Relaxed point defects in Ba3CaRu2O9 (P63/mmc)

Each is one defect in a periodic cell, named by the atoms that it adds and removes. Nearby atoms may have rearranged, and its site needn't be the most stable one. Unless it was free, the lattice is the bulk crystal's, which may come from another functional.

One interstitial Be atom (Ba18BeCa6O54Ru12), relaxed in r2SCAN with the lattice free:
91
Lattice="-0.007 -10.2626 0.1111 8.8899 -5.1251 0.1588 0.1663 -0.1539 14.6365" pbc="T T T"
Ca 3.032 -5.102 0.121
Ca 8.875 -15.373 0.278
O 0.888 -4.557 0.807
O 4.164 -9.382 1.255
O 7.116 -4.217 1.294
O 8.842 -6.99 1.395
Ba 2.894 -1.683 1.398
O 1.443 -9.309 1.541
O 2.924 -6.937 1.492
O 5.827 -12.053 1.611
Ba 5.958 -6.851 1.551
O 4.331 -4.094 1.561
O 7.163 -9.243 1.724
Ba 8.847 -12.186 2.06
Ru 2.95 -8.577 2.432
Ru 5.844 -3.425 2.449
Ru 8.758 -8.644 2.457
O 1.424 -2.904 3.465
O 2.967 -10.159 3.735
O 4.368 -7.908 3.726
O 5.883 -5.02 3.728
Ba 0.087 -0.21 3.68
Ba 3.062 -5.231 3.816
O 7.291 -13.055 3.873
Ba 5.939 -10.345 3.863
O 8.816 -10.23 3.859
O 1.71 -7.811 3.895
O 7.677 -7.754 3.936
O 4.667 -12.933 4.046
Ru 0.129 -3.554 4.962
Ru 3.074 -8.667 5.131
Ru 6.039 -3.556 5.149
O 1.532 -4.421 5.916
O 4.478 -9.538 6.046
O 7.449 -4.469 5.999
O 0.322 -1.95 5.99
Ba 3.068 -1.824 6.027
Ba 6.036 -6.958 6.079
Ba 0.093 -6.936 6.072
O 1.736 -9.438 6.2
O 3.201 -7.11 6.185
O 4.699 -4.338 6.214
O 6.181 -12.277 6.336
O 7.676 -9.363 6.288
Ca 0.082 -0.105 7.289
Ca 3.023 -5.227 7.41
Ca 6.019 -10.344 7.476
O 1.361 -6.123 8.623
O 2.872 -3.327 8.613
O 8.767 -13.568 8.742
O 4.342 -11.256 8.688
O 5.841 -8.475 8.726
O 7.294 -6.135 8.667
Ba 3.019 -8.622 8.77
Ba 8.948 -8.637 8.797
Ba 5.985 -3.489 8.778
O 1.589 -11.152 8.873
O 4.533 -6.056 8.864
O 7.514 -11.127 8.957
Ru 3.006 -12.027 9.769
Ru 5.96 -6.903 9.754
Ru 8.909 -12.041 9.862
O 1.405 -7.828 10.853
O 4.382 -2.625 10.89
O 7.352 -7.723 10.999
Ba 6.01 -10.314 11.087
O 0.169 -5.413 11.104
O 6.048 -5.393 11.124
Ba 3.053 -5.202 11.059
O 1.758 -2.508 11.081
Ba 8.968 -15.407 11.16
O 7.599 -12.816 11.226
O 3.164 -10.536 11.154
O 4.69 -7.672 11.183
Ru 0.216 -7.039 12.298
Ru 6.101 -6.953 12.44
Ru 3.214 -12.094 12.47
Ba 9.027 -8.354 13.2
O 4.733 -11.393 13.346
O 0.235 -8.613 13.311
O 7.585 -6.144 13.318
O 3.241 -3.448 13.346
Ba 6.142 -13.837 13.435
Ba 3.133 -8.684 13.389
O 6.186 -8.569 13.426
O 1.711 -6.225 13.376
O 1.944 -11.261 13.598
O 4.858 -6.157 13.59
O 8.126 -11.152 13.958
Be 0.623 -5.625 14.305
Ca 6.14 -10.419 14.808
